Relaxed point defects in Al2GaP3 (Cmc21)

Each is one defect in a periodic cell, named by the atoms that it adds and removes. Nearby atoms may have rearranged, and its site needn't be the most stable one. Unless it was free, the lattice is the bulk crystal's, which may come from another functional.

One interstitial H atom (Al24Ga12HP36, charge +1), loosely relaxed in r2SCAN+rVV10:
73
Lattice="11.5541 0 0 0 0 -12.6755 5.7771 10.0052 -6.3378" pbc="T T T"
P 5.795 8.846 -16.679
P 9.641 8.877 -16.65
P 13.489 8.886 -16.648
Al 7.722 7.749 -15.87
Al 15.413 7.767 -15.864
Ga 11.567 7.782 -15.84
P 5.776 4.435 -13.481
P 9.655 4.426 -13.462
P 13.474 4.453 -13.478
P 7.757 7.71 -13.498
P 11.573 7.785 -13.475
P 15.421 7.776 -13.489
Al 1.927 2.22 -12.711
Ga 5.762 2.222 -12.677
Al 9.637 2.202 -12.683
Al 3.853 5.546 -12.685
Al 7.717 5.504 -12.683
Ga 11.56 5.568 -12.668
Ga 5.843 8.743 -12.667
Al 9.64 8.875 -12.677
Al 13.497 8.881 -12.666
P 1.948 2.224 -10.341
P 5.779 2.219 -10.309
P 9.649 2.194 -10.299
P 3.856 5.541 -10.315
P 7.703 5.532 -10.316
P 11.557 5.56 -10.302
P 5.792 8.865 -10.312
P 9.639 8.878 -10.312
P 13.487 8.887 -10.305
Ga 11.599 1.065 -9.63
Al 3.855 1.098 -9.529
Al 7.701 1.105 -9.53
Ga 5.776 4.433 -9.512
Al 9.635 4.43 -9.543
Al 13.477 4.441 -9.523
Al 7.722 7.756 -9.519
Ga 11.563 7.775 -9.503
Al 15.408 7.762 -9.518
P 11.732 0.927 -7.248
P 3.788 1.096 -7.152
P 9.64 4.499 -7.163
P 7.703 7.786 -7.154
P 15.403 7.777 -7.152
P 7.63 1.107 -7.146
P 5.765 4.44 -7.144
P 13.46 4.463 -7.147
P 11.555 7.786 -7.138
H 10.374 1.16 -6.955
Al 7.681 5.575 -6.355
Ga 5.774 8.876 -6.365
Ga 5.696 2.23 -6.332
Al 1.925 2.281 -6.299
Al 3.846 5.56 -6.346
Ga 11.566 5.589 -6.311
Al 9.629 8.891 -6.344
Al 13.483 8.892 -6.346
Al 9.273 2.452 -6.191
P 1.923 2.224 -3.955
P 5.77 2.217 -3.969
P 3.856 5.542 -3.978
P 7.707 5.527 -3.986
P 11.556 5.561 -3.955
P 9.627 2.214 -3.921
Al 3.854 1.094 -3.175
Al 7.68 1.094 -3.152
Ga 11.578 1.074 -3.182
Ga 5.777 4.435 -3.17
Al 13.482 4.453 -3.164
Al 9.635 4.455 -3.148
P 3.851 1.103 -0.81
P 7.692 1.115 -0.788
P 11.554 1.091 -0.815

One interstitial H atom (Al24Ga12HP36, charge -1), loosely relaxed in r2SCAN+rVV10:
73
Lattice="11.5541 0 0 0 0 -12.6755 5.7771 10.0052 -6.3378" pbc="T T T"
P 5.765 8.9 -16.656
P 9.654 8.904 -16.584
P 13.478 8.902 -16.649
Al 7.701 7.806 -15.858
Ga 11.568 7.787 -15.818
Al 15.401 7.79 -15.847
P 5.784 4.486 -13.469
P 9.631 4.463 -13.47
P 7.689 7.808 -13.482
P 11.553 7.76 -13.455
P 15.373 7.759 -13.471
P 13.462 4.289 -13.408
Al 9.642 2.235 -12.681
Ga 5.829 2.274 -12.679
Al 3.793 5.511 -12.688
Ga 11.599 5.525 -12.662
Al 7.71 5.587 -12.687
Ga 5.743 8.88 -12.675
Al 9.627 8.892 -12.676
Al 13.46 8.894 -12.667
Al 1.98 1.842 -12.567
H 2.156 0.136 -11.977
P 5.782 2.24 -10.304
P 9.642 2.232 -10.306
P 3.845 5.569 -10.31
P 7.702 5.565 -10.318
P 11.55 5.59 -10.28
P 5.748 8.896 -10.309
P 9.609 8.901 -10.311
P 13.447 8.906 -10.292
P 1.936 2.261 -10.244
Al 3.852 1.127 -9.479
Al 7.709 1.12 -9.517
Ga 11.57 1.11 -9.504
Ga 5.773 4.462 -9.512
Al 9.632 4.46 -9.507
Al 13.47 4.482 -9.482
Al 7.679 7.787 -9.522
Al 15.374 7.787 -9.504
Ga 11.516 7.804 -9.435
P 7.62 7.768 -7.169
P 3.857 1.123 -7.114
P 7.695 1.116 -7.143
P 11.531 1.098 -7.132
P 5.748 4.464 -7.14
P 9.622 4.459 -7.134
P 13.429 4.465 -7.114
P 15.314 7.764 -7.137
P 11.38 7.863 -7.069
Al 7.685 5.565 -6.354
Ga 5.703 8.88 -6.361
Al 13.382 8.887 -6.351
Al 1.902 2.227 -6.347
Ga 5.784 2.249 -6.348
Al 9.617 2.235 -6.345
Al 3.809 5.552 -6.324
Ga 11.523 5.631 -6.318
Al 9.335 9.12 -6.241
P 1.915 2.229 -3.983
P 9.623 2.24 -3.976
P 5.803 2.257 -3.992
P 7.706 5.575 -3.978
P 3.836 5.552 -3.947
P 11.57 5.569 -3.939
Al 3.871 1.14 -3.241
Al 7.704 1.127 -3.163
Ga 11.547 1.115 -3.186
Ga 5.784 4.468 -3.162
Al 9.633 4.466 -3.168
Al 13.472 4.427 -3.099
P 3.987 1.194 -0.914
P 7.722 1.124 -0.791
P 11.509 1.082 -0.833

One interstitial H atom (Al24Ga12HP36, atomic moments summing to 0.3 μB), loosely relaxed in r2SCAN+rVV10:
73
Lattice="11.5541 0 0 0 0 -12.6755 5.7771 10.0052 -6.3378" pbc="T T T"
P 5.793 8.862 -16.673
P 9.643 8.865 -16.655
P 13.492 8.872 -16.653
Al 7.716 7.758 -15.857
Al 15.421 7.762 -15.866
Ga 11.569 7.762 -15.847
P 5.776 4.419 -13.493
P 9.642 4.429 -13.46
P 13.48 4.433 -13.491
P 7.713 7.737 -13.484
P 11.559 7.762 -13.479
P 15.41 7.762 -13.491
Al 1.931 2.203 -12.711
Ga 5.764 2.205 -12.682
Al 9.636 2.2 -12.688
Al 3.855 5.535 -12.695
Al 7.702 5.519 -12.689
Ga 11.562 5.548 -12.678
Ga 5.791 8.81 -12.667
Al 9.628 8.863 -12.684
Al 13.484 8.865 -12.673
P 1.944 2.207 -10.343
P 5.779 2.209 -10.318
P 9.646 2.192 -10.309
P 3.854 5.538 -10.325
P 7.701 5.529 -10.323
P 11.566 5.545 -10.313
P 5.791 8.864 -10.311
P 9.638 8.863 -10.315
P 13.489 8.881 -10.307
Ga 11.585 1.075 -9.581
Al 3.856 1.084 -9.532
Al 7.705 1.093 -9.536
Ga 5.773 4.426 -9.517
Al 9.638 4.426 -9.546
Al 13.485 4.425 -9.523
Al 7.715 7.748 -9.512
Ga 11.568 7.761 -9.509
Al 15.411 7.759 -9.52
P 11.722 0.986 -7.216
P 3.826 1.073 -7.166
P 7.646 1.059 -7.174
P 5.773 4.419 -7.155
P 9.669 4.503 -7.19
P 15.409 7.768 -7.152
P 13.484 4.44 -7.149
P 7.693 7.758 -7.144
P 11.561 7.769 -7.142
H 10.551 1.605 -6.799
Ga 5.741 2.192 -6.36
Al 3.862 5.544 -6.356
Al 7.711 5.519 -6.354
Ga 5.782 8.877 -6.363
Al 9.624 8.863 -6.351
Al 1.969 2.234 -6.335
Ga 11.576 5.561 -6.324
Al 13.484 8.876 -6.347
Al 8.804 2.703 -6.01
P 1.946 2.206 -3.977
P 5.79 2.201 -3.987
P 3.87 5.536 -3.985
P 7.724 5.54 -3.984
P 11.565 5.54 -3.961
P 9.636 2.208 -3.914
Al 3.87 1.086 -3.184
Ga 11.585 1.08 -3.194
Ga 5.8 4.422 -3.192
Al 13.497 4.432 -3.183
Al 7.703 1.098 -3.15
Al 9.635 4.436 -3.147
P 3.854 1.082 -0.814
P 7.696 1.098 -0.786
P 11.558 1.089 -0.819
